Relaxed surfaces of Al2SiO5 (P-1)

Miller indices refer to the conventional cell with roughly a = 7.1 Å, b = 7.9 Å, c = 5.6 Å, alpha = 90.0°, beta = 101.1°, gamma = 106.0°. A slab's termination, or an adsorbate's site, needn't be the most stable one. Unless it was free, the lattice is the bulk crystal's, which may come from another functional.

A (010) slab (16 Al, 40 O and 8 Si atoms), relaxed in r2SCAN:
64
Lattice="5.5721 0 0 -1.374 6.9924 0 0 0 28.3057" pbc="T T F"
O 2.342 3.881 6.995
O -0.497 3.953 6.987
Al 0.984 4.84 7.499
O 1.886 6.502 7.599
Si 3.713 3.564 7.739
O -0.646 6.488 7.972
O 3.584 1.89 8.097
Al 4.77 0.466 8.204
Al 2.094 0.71 8.313
O 0.684 1.836 8.638
O 3.709 4.327 9.252
O 0.703 4.429 9.29
Al -0.638 5.724 9.714
Si 0.691 2.897 9.891
O 3.398 6.902 9.935
O 0.777 6.953 10.033
O 2.032 2.626 10.771
O 4.973 2.663 10.871
Si 2.121 6.695 10.921
Al 3.457 3.817 10.986
O -0.818 5.238 11.477
O 2.182 5.19 11.543
O 3.518 0.786 12.149
O 0.678 0.693 12.467
Al 2.098 1.868 12.623
Al 4.891 2.046 12.655
O 3.371 3.234 12.751
Si -0.719 6.088 12.876
O 0.812 3.124 13.166
Al 2.068 4.622 13.298
O 0.63 5.772 13.732
O 3.572 5.704 13.807
O 4.835 1.668 14.498
O 2.205 1.6 14.574
Al 0.767 2.75 15.007
O 2.022 4.248 15.14
Si 3.553 1.284 15.429
O -0.536 4.138 15.555
Al 3.516 5.326 15.651
Al 0.737 5.504 15.682
O 2.157 6.679 15.839
O -0.683 6.586 16.157
O 3.652 2.134 16.828
O 0.652 2.182 16.763
Al -0.622 3.555 17.32
Si 0.714 0.677 17.385
O 3.434 4.709 17.435
O 0.802 4.746 17.534
O 2.058 0.419 18.273
O 5.009 0.47 18.37
Si 2.143 4.475 18.414
Al 3.473 1.648 18.592
O 2.132 2.943 19.016
O 4.697 3.045 19.054
O 2.151 5.536 19.667
Al 0.741 6.662 19.993
Al 3.637 6.906 20.102
O -0.749 5.482 20.208
O 3.481 0.884 20.334
Si 4.694 3.808 20.567
O 0.949 0.87 20.707
Al 1.851 2.532 20.807
O 3.332 3.419 21.319
O 0.493 3.491 21.311

A (100) slab (16 Al, 40 O and 8 Si atoms), relaxed in r2SCAN:
64
Lattice="5.5721 0 0 -0.0036 7.851 0 0 0 26.0056" pbc="T T F"
O 3.487 6.782 7.039
O 0.703 6.953 7.038
O 0.71 2.569 7.108
O 3.483 3.312 7.11
Al 0.712 0.809 7.36
Al 3.481 5.074 7.359
O 2.248 1.006 8.215
O 4.744 1.01 8.205
O 1.946 4.877 8.213
O 5.022 4.872 8.198
Al 2.097 2.944 8.288
Al 4.882 2.943 8.267
Si 0.693 5.901 8.252
Si 3.497 7.83 8.257
O 0.688 2.749 9.6
O 3.507 3.152 9.607
O 0.685 6.732 9.671
O 3.503 6.985 9.671
Al 2.09 6.858 10.859
Si 0.675 1.892 10.996
Si 3.534 3.986 11.022
Al 4.878 6.868 11.033
O 4.95 0.897 11.104
O 2.008 0.964 11.055
O 2.193 4.91 11.103
O 4.822 4.991 11.143
O 0.796 6.672 12.199
O 3.36 7.102 12.199
Al 3.436 1.097 12.262
O 0.631 2.945 12.26
O 3.629 2.902 12.256
Al 0.764 4.795 12.317
O 2.193 0.982 13.745
O 4.768 1.025 13.749
Al 4.96 2.829 13.744
Al 2.057 6.982 13.689
O 5.032 4.675 13.807
O 2.025 5.105 13.806
O 3.447 3.03 14.901
O 3.57 6.786 14.863
O 0.628 6.867 14.903
Si 2.149 2.035 15.01
O 0.816 2.962 14.95
Al 3.515 4.909 14.973
Si 4.858 7.792 14.983
Al 0.73 4.919 15.147
O 4.889 4.792 16.335
O 2.136 5.045 16.335
O 4.889 0.775 16.398
O 2.136 1.178 16.406
Al 0.727 0.983 17.718
Al 3.514 0.984 17.739
Si 4.896 3.947 17.749
O 0.576 2.92 17.79
O 3.652 2.917 17.801
Si 2.127 5.876 17.754
O 0.874 6.901 17.793
O 3.37 6.906 17.807
Al 2.112 3.117 18.646
Al 4.911 6.703 18.647
O 4.914 0.614 18.896
O 2.114 1.357 18.897
O 2.118 4.825 18.967
O 4.905 4.995 18.967

A (011) slab (24 Al, 60 O and 12 Si atoms), relaxed in r2SCAN:
96
Lattice="7.1262 0 0 -1.0892 9.5635 0 0 0 28.0009" pbc="T T F"
O 5.971 3.761 7.072
O 1.452 4.082 7.606
Al 4.69 2.722 7.84
O 3.319 1.696 7.945
Al 5.538 5.149 8.128
O 2.45 6.577 8.051
Al 0.184 3.098 8.284
O 3.945 4.373 8.263
Si 2.425 5.005 8.458
O 5.434 6.78 8.561
O 5.973 1.913 8.706
Al 2.062 7.775 9.227
Si 2.73 1.465 9.426
O 6.581 4.417 9.412
O 6.058 9.18 9.351
O 1.173 1.987 9.46
Si 6.097 7.662 9.739
O 1.88 9.441 9.813
O 0.528 7.096 9.865
O 2.117 4.833 10.077
Al 6.721 1.108 10.173
O 3.533 2.369 10.572
O 2.906 7.283 10.734
Si 6.136 4.227 10.959
O 4.639 4.891 11.066
Al 1.381 6.203 11.227
O 5.222 0.26 11.254
O 6.112 2.642 11.286
O 5.51 7.476 11.273
Al 3.031 3.9 11.434
Al 2.583 8.8 11.776
O 0.544 0.594 11.873
O 0.054 5.092 11.873
Al 4.142 6.424 11.979
Al 4.695 1.761 12.17
O 1.643 3.017 12.382
O 2.51 5.381 12.445
O 1.153 7.736 12.406
Al 5.283 9.014 12.487
O 3.073 0.777 12.566
Si 1.581 1.442 12.812
O 4.206 3.295 13.013
O 3.785 7.958 13.016
Al 1.061 4.51 13.384
O 5.558 0.927 13.626
O 4.907 5.786 13.604
Si 0.58 7.628 13.925
O 6.146 8.153 13.888
O 6.593 3.703 14.113
Si 5.033 4.229 14.076
O 1.144 1.366 14.375
O 0.706 6.07 14.397
Al 4.552 7.346 14.617
O 1.828 3.898 14.985
O 1.407 8.561 14.988
Si 5.121 0.851 15.189
O 3.629 1.515 15.435
Al 0.329 2.842 15.514
O 4.459 4.121 15.595
O 3.103 6.475 15.556
O 3.97 8.839 15.619
Al 2.007 0.532 15.83
Al 1.471 5.433 16.021
O 6.158 1.699 16.128
O 5.559 6.764 16.128
Al 3.029 3.056 16.225
Al 2.582 7.956 16.567
O 1.48 2.032 16.747
O 0.103 4.38 16.728
O -0.499 9.214 16.715
Al 4.232 5.653 16.774
O 0.974 6.965 16.935
Si -0.523 7.629 17.041
O 2.706 4.573 17.267
O 2.08 9.488 17.429
Al -0.019 1.185 17.828
O 3.496 7.024 17.924
O 5.085 4.76 18.136
O 3.732 2.415 18.188
Si 6.642 4.194 18.262
O 5.529 0.305 18.541
Si 3.972 0.827 18.575
O 6.681 2.676 18.649
O 6.158 7.439 18.589
Al 3.551 4.082 18.773
O 0.728 0.379 19.295
O 0.179 5.076 19.44
Si 3.188 6.851 19.543
O 1.668 7.483 19.738
Al 5.429 8.758 19.717
O 3.163 5.279 19.95
Al 0.075 6.707 19.873
O 3.383 0.597 20.056
Al 0.923 9.134 20.161
O 4.161 7.774 20.395
O -0.358 8.095 20.929
